Relaxed surfaces of NbC2Cr2 (P-3m1)

Miller indices refer to the conventional cell with roughly a = 3.1 Å, c = 6.9 Å. A slab's termination, or an adsorbate's site, needn't be the most stable one. Unless it was free, the lattice is the bulk crystal's, which may come from another functional.

A (01-11) slab (20 C, 20 Cr and 10 Nb atoms), relaxed in r2SCAN:
50
Lattice="3.0667 0 0 0 14.7152 0 0 0 26.3174" pbc="T T F"
Cr 0 5.501 7.674
Cr 1.533 12.859 7.674
C 1.533 6.781 7.847
C 0 14.138 7.847
Nb 1.533 0.98 8.283
Nb 0 8.338 8.283
C 0 2.594 8.459
C 1.533 9.951 8.459
Cr 1.533 3.693 9.052
Cr 0 11.051 9.052
Cr 1.533 6.475 9.904
Cr 0 13.832 9.904
C 1.533 0.329 10.327
C 0 7.686 10.327
Nb 0 1.921 10.703
Nb 1.533 9.278 10.703
C 1.533 3.532 11.012
C 0 10.89 11.012
Cr 0 4.717 11.497
Cr 1.533 12.075 11.497
Cr 1.533 0.079 12.321
Cr 0 7.437 12.321
C 0 1.26 12.837
C 1.533 8.618 12.837
Nb 1.533 2.876 13.159
Nb 0 10.234 13.159
C 0 4.492 13.48
C 1.533 11.849 13.48
Cr 1.533 5.673 13.997
Cr 0 13.03 13.997
Cr 0 1.035 14.821
Cr 1.533 8.392 14.821
C 1.533 2.22 15.306
C 0 9.577 15.306
Nb 0 3.831 15.614
Nb 1.533 11.189 15.614
C 1.533 5.423 15.991
C 0 12.781 15.991
Cr 0 6.635 16.414
Cr 1.533 13.993 16.414
Cr 1.533 2.059 17.266
Cr 0 9.416 17.266
C 0 3.158 17.859
C 1.533 10.516 17.859
Nb 1.533 4.772 18.034
Nb 0 12.129 18.034
C 0 6.329 18.47
C 1.533 13.686 18.47
Cr 0 0.251 18.643
Cr 1.533 7.608 18.643

A (01-12) slab (20 C, 20 Cr and 10 Nb atoms), relaxed in r2SCAN:
50
Lattice="3.0667 0 0 0 17.3545 0 0 0 23.4797" pbc="T T F"
C 1.533 1.659 7.352
C 1.533 10.337 7.352
Nb 0 0.059 7.588
Cr 0 2.921 7.566
Cr 0 5.824 7.617
C 1.533 7.125 7.57
Nb 0 8.736 7.588
Cr 0 11.599 7.566
Cr 0 14.501 7.617
C 1.533 15.802 7.57
C 0 3.287 9.491
C 0 11.964 9.491
Nb 1.533 1.651 9.644
Cr 1.533 4.569 9.633
Cr 1.533 7.379 9.646
Nb 1.533 10.328 9.644
Cr 1.533 13.246 9.633
Cr 1.533 16.056 9.646
C 0 0.003 9.719
C 0 8.68 9.719
C 1.533 4.897 11.607
C 1.533 13.574 11.607
Cr 0 0.328 11.705
Nb 0 3.251 11.74
Cr 0 9.006 11.705
Nb 0 11.929 11.74
Cr 0 6.175 11.775
Cr 0 14.852 11.775
C 1.533 1.606 11.873
C 1.533 10.283 11.873
Cr 1.533 1.934 13.847
Nb 1.533 4.852 13.835
C 0 6.5 13.761
Cr 1.533 7.802 13.833
Cr 1.533 10.611 13.847
Nb 1.533 13.529 13.835
C 0 15.177 13.761
Cr 1.533 16.479 13.833
C 0 3.216 13.988
C 0 11.893 13.988
Cr 0 0.679 15.863
Cr 0 3.582 15.914
Nb 0 6.444 15.892
C 1.533 8.056 15.909
Cr 0 9.356 15.863
Cr 0 12.259 15.914
Nb 0 15.122 15.892
C 1.533 16.733 15.909
C 1.533 4.844 16.128
C 1.533 13.521 16.128

A (0001) slab (4 C, 4 Cr and 2 Nb atoms), relaxed in r2SCAN:
10
Lattice="3.0667 0 0 -1.5334 2.6558 0 0 0 26.274" pbc="T T F"
Cr 0 1.771 7.41
C 1.533 0.885 8.305
Nb 0 0 9.72
C 0 1.771 11.107
Cr 1.533 0.885 12.024
Cr 0 1.771 14.25
C 1.533 0.885 15.167
Nb 0 0 16.554
C 0 1.771 17.968
Cr 1.533 0.885 18.865

A (01-13) slab (24 C, 24 Cr and 12 Nb atoms), relaxed in r2SCAN:
60
Lattice="3.0667 0 0 0 21.0297 0 0 0 26.3779" pbc="T T F"
Cr 0 2.604 7.366
C 1.533 1.366 7.481
Nb 0 20.919 8.106
C 1.533 19.364 8.46
Cr 0 18.12 8.766
Cr 1.533 4.804 9.035
C 0 3.534 9.122
C 1.533 14.118 9.245
Cr 0 15.386 9.229
Nb 1.533 1.963 9.71
Nb 0 12.586 9.771
C 1.533 11.003 10.058
C 0 0.384 10.179
Cr 0 9.749 10.362
Cr 1.533 20.132 10.417
Cr 0 6.977 10.813
C 1.533 5.67 10.855
Cr 1.533 17.381 10.969
C 0 16.109 11.057
Nb 0 4.056 11.367
Nb 1.533 14.54 11.503
C 1.533 2.465 11.871
C 0 12.939 11.876
Cr 0 1.175 12.027
Cr 1.533 11.663 12.036
Cr 1.533 8.956 12.617
C 0 7.667 12.68
Cr 0 19.369 12.683
C 1.533 18.097 12.828
Nb 1.533 6.071 13.102
Nb 0 16.519 13.281
C 0 4.493 13.555
Cr 1.533 3.22 13.7
C 1.533 14.922 13.702
Cr 0 13.634 13.766
Cr 0 10.927 14.347
Cr 1.533 0.385 14.356
C 1.533 9.651 14.507
C 0 20.124 14.512
Nb 0 8.05 14.88
Nb 1.533 18.534 15.016
C 1.533 6.48 15.326
Cr 0 5.208 15.414
C 0 16.92 15.528
Cr 1.533 15.613 15.569
Cr 0 2.457 15.966
Cr 1.533 12.841 16.021
C 1.533 1.176 16.204
C 0 11.586 16.325
Nb 1.533 10.004 16.612
Nb 0 20.626 16.673
C 0 8.471 17.137
Cr 1.533 7.204 17.154
Cr 0 17.786 17.348
C 1.533 19.055 17.261
Cr 1.533 4.469 17.617
C 0 3.225 17.923
Nb 1.533 1.671 18.276
C 0 0.194 18.902
Cr 1.533 19.985 19.017
